Relaxed structures from a DFT study of the aqueous oxidation of the Ge-H bond of GeH(GeH3)2-H (a cluster model of germanium) by peracetic acid with HF; 3 further explicit waters, its parts already together, one-step oxidation

They can include metastable forms and fragments. Learned potentials proposed many of the starting structures.

The reactants' complex (2 C, 1 F, 3 Ge, 19 H and 6 O atoms, singlet), relaxed in B3LYP-D4 in a continuum of water:
31
pbc="F F F"
Ge 0.303 -1.145 2.947
Ge 0.311 0.9 1.627
Ge 2.578 1.728 1.309
H -0.531 1.977 2.349
O -0.26 -3.113 -0.948
O -1.2 -2.469 -0.085
C -1.865 -1.451 -0.673
C -2.921 -0.914 0.242
O -1.626 -1.069 -1.802
F 2.002 0.419 -2.302
O 1.933 -1.735 -0.656
O -1.91 1.646 -2.36
O 0.637 2.374 -2.038
H 1.155 -2.238 2.268
H -1.124 -1.695 3.147
H 0.911 -0.871 4.34
H -0.334 0.661 0.252
H 3.491 0.619 0.748
H 2.606 2.917 0.323
H 3.176 2.206 2.65
H 1.938 -0.916 -1.2
H -3.04 0.161 0.06
H -2.677 -1.106 1.294
H -3.867 -1.423 -0.003
H 1.408 1.257 -2.17
H 0.584 -2.563 -0.813
H 2.058 -1.437 0.259
H -1.92 0.673 -2.219
H -2.214 1.775 -3.272
H 0.729 2.707 -1.13
H -0.328 2.128 -2.146

The products' complex (2 C, 1 F, 3 Ge, 19 H and 6 O atoms, singlet), relaxed in B3LYP-D4 in a continuum of water:
31
pbc="F F F"
Ge 0.775 0.065 3.178
Ge -1.318 -0.104 1.941
Ge -2.32 -2.327 1.853
H 0.495 -0.531 -0.238
O -0.799 0.296 0.202
O 2.695 0.486 -0.184
C 2.453 -0.701 -0.408
C 3.527 -1.727 -0.621
O 1.232 -1.193 -0.468
F 0.356 3.071 -2.52
O -2.664 -0.023 -1.694
O -1.686 1.659 -3.613
O 0.752 2.36 -0.295
H 1.43 1.44 2.945
H 0.495 -0.111 4.683
H 1.741 -1.041 2.716
H -2.336 0.997 2.318
H -2.765 -2.765 3.262
H -3.544 -2.332 0.916
H -1.279 -3.331 1.322
H -1.526 0.168 -0.47
H 3.552 -2.391 0.259
H 4.504 -1.245 -0.743
H 3.29 -2.35 -1.496
H 0.549 2.746 -1.515
H -3.533 0.296 -1.408
H -2.372 0.61 -2.4
H -0.957 2.2 -3.232
H -2.327 2.302 -3.951
H 0.029 1.706 -0.072
H 1.549 1.77 -0.268
